Relaxed structures: amorphous Hf71Sc29 oxide

A learned potential made each cell by melting and quenching, and DFT then relaxed it at 0 K.

A cell of the glass, with its volume free (Hf25O65Sc10), relaxed in r2SCAN+rVV10:
100
Lattice="10.639 0 0 0 10.639 0 0 0 10.639" pbc="T T T"
O 3.901 5.56 0.046
O 9.26 7.055 0.018
O 7.43 9.721 0.021
O 6.527 4.622 0.12
O 1.259 6.421 0.149
Hf 10.527 2.817 0.294
Hf 3 7.444 0.348
Hf 0.953 10.047 0.389
O 6.647 7.167 0.582
O 4.575 8.831 0.824
O 1.667 3.922 0.876
O 0.761 1.254 1.202
Hf 8.62 8.609 1.21
Sc 10.311 5.74 1.273
O 4.093 1.127 1.473
O 6.888 2.396 1.58
Hf 5.518 5.673 1.59
O 2.122 8.966 1.616
O 9.72 3.786 1.891
O 10.071 9.768 2.169
O 4.438 3.934 2.327
O 3.435 6.425 2.339
Hf 3.786 9.953 2.323
O 9.335 7.023 2.585
Hf 2.443 4.418 2.714
O 6.995 4.907 2.813
Hf 5.314 2.152 2.932
O 7.536 9.219 2.93
Hf 8.177 3.15 2.996
O 0.835 5.6 2.974
Sc 0.733 1.149 3.213
O 9.234 1.478 3.311
O 5.334 0.158 3.503
O 5.723 6.981 3.513
O 2.435 0.234 3.588
O 1.313 2.99 3.664
Hf 9.056 10.184 3.954
O 4.016 8.934 4.134
Hf 10.444 6.838 4.29
Hf 3.604 6.972 4.338
O 6.763 2.446 4.362
Hf 6.16 9.034 4.449
O 4.006 2.278 4.57
Hf 7.051 5.824 4.64
O 8.656 4.147 4.784
O 3.251 4.979 4.837
O 1.734 7.291 4.752
O 10.28 8.801 4.8
O 0.018 0.652 5.107
Hf 3.609 0.361 5.249
Hf 0.148 3.449 5.32
O 8.624 6.816 5.369
O 7.816 9.593 5.485
O 0.265 5.352 5.755
O 6.224 7.468 5.915
O 5.98 4.84 6.014
O 5.244 10.167 6.044
Hf 3.98 3.456 6.256
O 1.785 3.111 6.477
Hf 7.56 3.055 6.455
O 3.662 7.373 6.48
Hf 0.332 9.753 6.484
O 2.283 10.214 6.606
Sc 1.934 6.156 6.659
O 5.69 2.546 6.903
O 9.645 3.025 6.863
O 3.622 1.488 7.06
Hf 7.949 7.925 7.053
O 1.187 7.985 7.336
O 7.773 1.257 7.441
Sc 5.066 6.37 7.452
Hf 5.828 0.618 7.651
O 3.555 4.974 7.672
O 9.501 9.007 7.698
O 0.066 0.564 7.938
Sc 3.035 8.84 8.025
Hf 1.745 1.672 8.052
O 9.118 6.442 8.096
Sc 9.917 4.518 8.202
O 6.992 9.549 8.165
O 7.686 4.004 8.343
O 1.068 5.614 8.431
O 6.666 7.087 8.53
Sc 8.787 10.623 8.864
O 4.568 10.144 8.953
O 0.734 3.147 9.109
Sc 0.085 7.501 9.09
O 4.17 7.535 9.108
O 3.246 2.821 9.265
O 5.897 1.665 9.517
Hf 2.446 4.599 9.64
O 2.128 0.516 9.71
O 1.866 8.635 9.704
Sc 7.798 5.929 9.792
Hf 5.931 8.665 9.829
Sc 4.005 1.212 10.134
Hf 7.29 2.873 10.125
O 8.976 1.718 10.154
O 9.41 4.512 10.204
O 9.956 9.388 10.209

A cell of the glass, with its volume free (Hf25O65Sc10), relaxed in r2SCAN+rVV10:
100
Lattice="10.6214 0 0 0 10.6214 0 0 0 10.6214" pbc="T T T"
O 1.375 1.012 0.049
O 8.563 4.29 0.253
Hf 7.268 5.956 0.362
O 9.463 2.113 0.504
O 0.613 7.889 0.455
Hf 4.959 3.443 0.621
O 6.658 2.086 0.812
O 9.707 10.333 1.024
O 8.899 6.675 1.253
O 7.066 10.106 1.283
O 4.504 9.705 1.395
Hf 0.293 1.589 1.82
O 4.235 1.976 1.809
O 6.494 4.605 1.838
O 6.349 7.181 1.772
O 2.94 7.441 1.785
Sc 7.953 3.191 1.903
O 0.596 5.637 1.9
O 3.912 4.518 1.979
Hf 0.899 7.599 2.442
Sc 5.744 0.81 2.512
O 1.53 2.963 2.485
Sc 8.622 10.067 2.823
O 9.693 3.088 2.893
Sc 5.106 5.878 2.939
O 1.693 9.459 2.952
Hf 8.107 7.159 3.078
O 9.768 8.372 3.057
Hf 3.686 8.948 3.078
O 7.757 1.311 3.194
Hf 3.422 3.075 3.457
O 10.251 0.647 3.556
Hf 0.366 4.542 3.561
O 9.259 5.733 4.022
O 7.419 8.827 3.973
O 5.034 10.195 3.97
O 4.468 7.432 4.106
O 2.561 1.234 4.202
O 5.158 2.118 4.204
O 1.207 6.664 4.407
O 4.547 4.68 4.525
O 6.794 6.288 4.462
O 2.049 4.222 4.599
Hf 1.211 10.465 4.697
Hf 8.957 2.105 4.793
O 7.492 3.525 4.804
O 10.239 3.634 5.373
Sc 6.045 8.111 5.435
O 2.911 9.499 5.351
Hf 4.187 0.681 5.538
Hf 8.072 5.345 5.71
O 0.012 9.146 5.697
Hf 5.507 3.438 5.905
Sc 3.254 5.762 5.85
O 3.46 2.677 5.955
O 0.352 1.163 6.085
Hf 0.441 7.291 6.156
O 8.257 1.042 6.341
Hf 1.473 3.017 6.272
O 4.455 7.258 6.722
O 5.283 9.7 6.663
O 5.605 1.639 6.773
O 9.376 6.495 6.767
O 7.905 9.265 6.879
O 6.894 6.771 7.018
O 7.086 4.191 7.134
O 1.787 4.834 7.075
Sc 9.703 10.336 7.08
O 4.496 4.763 7.202
O 2.054 7.512 7.158
O 3.119 0.376 7.39
Hf 3.404 8.939 7.487
Hf 6.742 0.229 7.609
O 9.678 3.416 8.166
Hf 8.264 7.734 8.234
O 1.765 2.392 8.27
Hf 5.211 6.253 8.396
O 10.089 8.644 8.375
O 7.405 1.772 8.939
Hf 7.867 3.706 8.888
O 9.805 0.498 9.015
Sc 2.391 4.464 9.04
O 4.334 8.076 9.201
Hf 3.099 0.949 9.317
O 8.769 6.04 9.301
O 2.258 9.485 9.317
O 7.423 9.718 9.339
O 4.997 0.091 9.397
Hf 0.104 2.321 9.39
O 1.31 6.164 9.443
O 6.63 7.382 9.643
O 6.173 4.667 9.701
O 3.774 2.821 9.774
O 3.805 5.693 9.814
Sc 0.329 9.61 10.028
Sc 2.635 7.382 10.325
O 0.801 3.913 10.372
Hf 5.694 9.155 10.502
Hf 8.118 0.632 10.556
Hf 10.394 5.69 10.614

A cell of the glass, with its volume free (Hf25O65Sc10), relaxed in r2SCAN+rVV10:
100
Lattice="10.5669 0 0 0 10.5669 0 0 0 10.5669" pbc="T T T"
Hf 1.02 2.414 0.077
O 8.114 6.9 0.125
Hf 8.218 3.036 0.264
Hf 5.663 0.311 0.535
Hf 6.348 5.841 0.524
O 10.125 3.786 0.551
O 9.441 1.294 0.676
Hf 2.526 6.119 0.663
O 2.241 4.081 0.951
Hf 9.634 5.772 1.072
O 4.5 1.887 1.295
O 0.727 6.931 1.33
O 4.042 9.93 1.268
O 7.064 1.804 1.388
O 7.877 4.691 1.45
O 9.485 9.38 1.503
O 1.62 9.518 1.522
O 1.59 1.681 1.82
O 5.239 4.356 1.761
O 5.881 7.096 1.993
O 6.89 9.873 2.077
O 3.308 6.728 2.276
Hf 8.628 0.471 2.361
Sc 2.926 0.361 2.604
O 8.97 7.08 2.684
Hf 0.397 8.52 2.719
Hf 5.666 2.609 2.843
Sc 1.328 3.553 2.865
O 10.353 4.886 2.98
Hf 7.176 8.081 3.134
Hf 4.642 5.716 3.357
O 9.739 1.841 3.49
O 4.496 1.284 3.842
O 2.729 4.617 3.817
O 7.077 1.538 3.915
O 9.698 9.856 3.912
O 1.88 9.789 4.089
O 6.43 6.327 4.201
O 1.898 2.104 4.268
O 5.193 3.882 4.29
Hf 9.485 6.051 4.408
O 0.6 7.15 4.432
O 6.06 9.078 4.632
Hf 0.483 0.772 4.674
Sc 8.497 2.425 5.03
O 3.975 6.958 4.953
O 8.281 7.668 5.035
Sc 3.555 2.935 5.2
Hf 5.842 0.408 5.302
Sc 2.19 5.985 5.307
O 9.007 4.35 5.39
Hf 5.9 7.311 5.87
O 7.933 0.252 6.001
O 3.944 10.506 5.961
O 10.192 1.95 6.219
Sc 9.096 9.095 6.237
Hf 2.562 9.155 6.177
O 3.12 4.585 6.334
O 0.606 9.985 6.265
O 5.071 2.232 6.499
O 7.603 2.674 6.81
O 2.094 7.323 6.927
O 2.442 1.986 6.95
O 0.586 4.956 6.969
O 5.659 5.716 7.033
O 4.518 8.147 7.288
O 5.907 0.019 7.402
Hf 9.541 3.738 7.399
O 9.752 7.534 7.448
O 7.301 8.233 7.363
Sc 6.155 3.882 7.676
Sc 0.756 0.832 7.807
Hf 4.072 1.066 7.926
Hf 2.188 3.816 7.91
O 8.039 5.007 7.907
Hf 7.691 0.918 7.996
O 2.463 10.123 8.025
O 9.402 10.463 8.199
Sc 4.127 6.236 8.42
O 4.252 4.054 8.455
Hf 0.846 6.979 8.499
O 0.47 2.843 8.595
Hf 8.26 6.773 8.639
Hf 5.822 8.903 8.628
O 8.576 2.499 8.969
O 2.129 5.454 9.115
O 6.078 7.032 9.339
O 5.535 1.802 9.358
O 10.005 5.911 9.515
O 4.423 10.109 9.5
O 2.859 2.333 9.552
O 0.582 8.627 9.6
O 7.172 10.15 9.726
O 2.939 7.649 9.785
O 0.986 0.509 9.875
O 6.493 4.055 9.93
Hf 2.482 9.533 10.23
Sc 9.811 10.012 10.191
Hf 4.453 3.424 10.432
O 4.368 5.565 10.418

A cell of the glass, with its volume free (Hf24O63Sc10), relaxed in r2SCAN+rVV10:
97
Lattice="10.4885 0 0 0 10.4885 0 0 0 10.4885" pbc="T T T"
O 8.332 4.486 0.415
O 7.224 1.084 0.547
O 6.975 9.009 0.716
O 4.61 0.073 0.786
Hf 0.402 2.389 0.92
O 3.841 7.72 1.123
O 2.387 2.925 1.215
O 10.301 6.748 1.252
Hf 8.903 8.318 1.333
Hf 7.236 3.108 1.417
O 0.3 4.388 1.625
Hf 1.816 7.468 1.574
O 5.077 2.419 1.7
Sc 5.1 6.291 1.82
O 9.157 2.387 1.981
O 3.588 5.115 1.955
Hf 3.276 1.157 2.107
Hf 6.487 0.042 2.156
O 1.174 1.066 2.336
O 0.311 8.777 2.266
O 6.369 4.681 2.594
O 2.759 9.579 2.591
O 8.372 9.867 2.742
Sc 2.089 4.16 2.852
Sc 9.978 5.631 3.039
O 8.387 7.096 3.126
O 7.117 1.994 3.305
O 1.478 6.178 3.299
O 4.804 0.553 3.388
O 6.087 8.961 3.436
O 3.205 2.526 3.636
O 4.338 7.132 3.732
Hf 0.957 9.998 3.709
Hf 5.291 2.819 3.861
Hf 9.14 2.59 4.043
O 0.506 3.579 4.073
Hf 4.135 9.2 4.12
O 8.644 4.537 4.194
Sc 6.985 5.632 4.387
Hf 7.874 8.77 4.451
O 0.011 1.174 4.751
O 2.082 8.307 4.807
Hf 2.918 6.338 4.938
O 2.474 0.356 4.954
O 9.943 9.207 4.992
O 2.848 4.33 5.121
O 5.557 4.453 5.059
Hf 1.821 2.383 5.302
O 6.778 7.392 5.469
O 5.388 1.929 5.643
O 7.608 10.251 5.793
O 8.459 2.236 5.931
O 4.526 9.282 6.116
O 9.36 6.588 6.229
Sc 0.525 7.98 6.242
Hf 9.465 0.375 6.439
O 1.465 6.171 6.428
O 4.132 6.387 6.556
O 0.705 3.234 6.833
Sc 4.323 4.038 6.773
O 3.093 2.177 6.883
Sc 2.999 10.395 6.934
Hf 6.766 1.755 7.006
Hf 10.365 5.02 7.063
Hf 5.548 7.765 7.119
O 0.897 0.586 7.315
O 1.879 8.639 7.594
O 9.745 8.991 7.626
O 6.154 3.572 7.687
O 6.73 6.268 7.852
Hf 8.543 7.267 8.123
O 8.525 0.947 8.169
O 7.098 8.72 8.219
Sc 2.468 6.695 8.316
O 3.174 4.827 8.367
O 8.86 4.89 8.387
O 5.934 0.622 8.531
Sc 1.737 2.309 8.493
O 0.262 6.458 8.561
O 4.273 7.865 8.739
O 2.956 0.087 8.964
Hf 0.703 9.795 9.023
Hf 6.936 4.832 9.263
O 3.526 2.664 9.539
Hf 7.611 10.216 9.521
O 0.632 3.647 9.65
O 0.708 1.103 9.919
Sc 5.105 1.67 10.024
O 6.384 3.138 10.093
O 8.462 6.899 10.071
Hf 3.75 9.103 10.148
O 9.458 9.495 10.21
Hf 10.136 5.35 10.267
Hf 3.403 4.484 10.413
O 5.247 5.465 10.394
O 1.774 8.676 10.365
O 1.99 6.008 10.459

A cell of the glass, with its volume free (Hf25O65Sc10), relaxed in r2SCAN+rVV10:
100
Lattice="10.6633 0 0 0 10.6633 0 0 0 10.6633" pbc="T T T"
O 10.332 7.431 0.043
O 5.987 1.983 0.07
O 2.406 8.216 0.195
Hf 6.504 8.176 0.161
O 5.716 10.091 0.23
O 0.576 2.777 0.46
Hf 9.131 5.766 0.451
Sc 3.793 6.442 0.544
O 5.366 5.126 0.897
O 8.743 1.901 1.082
O 8.084 9.619 1.053
Hf 7.092 0.82 1.335
O 7.894 4.366 1.329
Sc 3.572 9.654 1.257
Hf 2.479 2.513 1.383
O 7.673 7.025 1.376
O 4.921 7.817 1.514
O 10.623 9.424 1.654
Sc 0.956 7.394 1.844
O 10.422 5.294 1.884
O 2.664 0.712 2.125
Hf 10.058 3.217 2.218
O 2.748 6.259 2.34
O 3.817 3.457 2.545
Hf 6.558 5.653 2.496
O 2.232 8.742 2.71
O 5.798 1.292 2.81
O 1.334 3.413 2.775
Hf 9.039 9.17 2.938
O 10.558 1.315 2.983
O 4.59 9.594 3.191
O 10.083 7.462 3.347
Sc 1.279 10.471 3.296
O 7.995 0.345 3.42
O 6.393 3.932 3.523
O 7.181 8.619 3.597
Hf 3.754 7.731 3.706
Sc 2.4 4.742 3.784
O 5.423 6.559 3.928
O 9.099 3.231 3.963
Hf 4.919 2.725 4.064
Hf 6.095 10.365 4.155
O 7.894 6.011 4.286
O 10.26 9.895 4.461
Hf 9.521 1.256 4.776
O 2.796 6.467 4.884
Sc 7.704 4.073 5.093
Hf 9.853 6.449 5.093
O 4.779 0.907 5.232
O 3.437 3.604 5.165
O 0.64 4.993 5.196
O 2.163 9.94 5.166
Hf 6.733 7.566 5.271
O 0.525 1.888 5.594
O 4.615 8.462 5.676
O 5.88 3.346 5.986
O 0.561 7.578 6.003
O 6.854 9.632 5.961
O 8.524 2.447 6.226
O 8.622 7.745 6.273
Hf 0.5 9.504 6.422
Sc 0.02 3.467 6.519
O 8.947 5.061 6.544
Hf 3.677 10.382 6.457
Sc 1.953 6.054 6.618
O 9.472 10.634 6.666
Hf 4.023 3.663 7.131
O 6.397 6.722 7.1
O 3.94 5.638 7.311
O 1.981 3.99 7.434
Sc 7.022 2.547 7.519
O 1.9 10.479 7.576
Hf 4.606 7.519 7.739
Hf 7.954 9.888 7.656
O 3.781 1.524 7.794
O 2.572 7.779 7.751
Sc 8.228 6.459 7.897
O 6.58 0.702 7.973
O 4.658 9.615 8.125
O 0.526 5.937 8.237
O 0.329 2.443 8.412
O 10.594 8.867 8.516
O 5.484 3.589 8.599
Hf 1.914 1.17 9.016
O 7.832 8.414 9.13
O 7.971 2.975 9.174
Hf 5.043 0.682 9.338
Hf 1.297 7.501 9.265
O 8.663 0.282 9.406
Hf 1.185 4.255 9.393
O 7.548 5.698 9.636
O 5.081 7.281 9.657
Hf 9.612 2.074 9.892
O 9.9 4.381 9.902
O 2.756 2.936 9.975
O 0.424 0.39 10.124
O 3.279 0.332 10.276
Hf 6.534 4.006 10.276
O 2.139 5.762 10.258
Hf 9.803 9.529 10.372

A cell of the glass, with its volume free (Hf24O63Sc10), relaxed in r2SCAN+rVV10:
97
Lattice="10.6258 0 0 0 10.6258 0 0 0 10.6258" pbc="T T T"
Sc 0.272 7.215 0.146
Hf 7.59 4.202 0.345
O 9.481 8.902 0.297
Hf 3.027 0.275 0.446
Hf 10.589 1.923 0.365
O 9.602 3.762 0.478
O 1.033 0.196 0.648
O 4.244 4.607 0.844
O 3.559 2.092 0.913
Sc 7.973 7.46 0.928
Sc 5.831 9.759 0.95
O 9.171 0.969 1.427
O 4.163 7.091 1.486
O 1.037 8.284 1.732
Hf 2.691 5.7 1.823
O 0.585 5.788 1.756
O 6.635 3.199 1.949
O 7.384 5.686 1.868
O 0.985 2.651 2.003
Hf 10.381 9.845 1.957
O 3.937 9.991 1.952
O 6.663 8.417 2.332
Hf 4.654 3.151 2.459
O 6.22 0.459 2.58
Hf 10.444 4.131 2.613
O 9.268 7.881 2.627
Sc 5.547 6.764 2.904
O 8.81 3.194 3.006
O 2.849 4.007 2.955
Hf 7.887 1.365 3.204
O 0.82 0.536 3.345
O 2.326 6.696 3.546
Hf 0.331 7.123 3.501
O 8.986 10.182 3.469
O 5.359 4.837 3.646
O 3.88 1.663 3.755
Hf 7.421 4.515 3.805
Hf 1.894 2.153 3.891
O 9.657 5.568 3.907
Sc 4.729 10.357 3.923
Hf 7.846 8.504 4.001
O 4.639 7.807 4.348
O 7.076 6.633 4.447
O 0.69 3.709 4.464
O 0.836 8.861 4.512
O 6.87 2.602 4.567
O 6.568 9.801 4.95
Hf 10.512 10.602 5.114
O 8.913 1.23 5.174
Hf 2.737 7.907 5.186
O 8.415 4.289 5.606
O 0.631 6.704 5.603
O 1.284 1.384 5.742
O 8.936 8.754 5.707
O 3.534 9.753 5.669
Hf 10.364 4.832 5.904
Sc 5.495 6.512 5.904
Hf 8.039 2.507 6.423
O 3.534 6.46 6.407
Hf 7.194 9.495 6.87
O 6.411 5.247 7.1
Hf 10.434 8.063 7.09
O 1.984 8.304 7.11
O 0 10.158 7.135
O 10.009 3.053 7.185
O 6.248 2.43 7.3
O 9.353 6.176 7.257
O 6.381 7.698 7.251
O 5.401 10.256 7.53
O 1.077 4.967 7.616
O 7.811 0.555 7.805
Sc 0.815 1.342 7.819
Hf 3.505 9.609 7.835
Hf 2.364 6.42 8.169
O 8.584 8.5 8.262
Hf 7.735 6.442 8.367
Hf 5.713 3.964 8.465
O 2.325 0.263 8.762
O 8.165 4.267 8.779
O 3.976 5.129 8.792
Hf 5.97 1.057 8.946
O 4.271 2.478 8.859
Sc 10.184 4.248 8.869
O 0.599 7.4 8.856
O 3.746 7.903 8.98
O 9.986 1.165 9.246
Sc 8.834 10.201 9.446
O 1.18 2.959 9.566
O 6.355 5.487 9.828
O 6.528 2.773 9.998
Sc 3.1 3.528 10.005
O 4.595 10.405 9.954
O 8.977 6.289 10.217
Hf 4.686 6.621 10.239
O 7.112 0.025 10.302
O 2.23 6.013 10.394
O 6.289 7.906 10.46
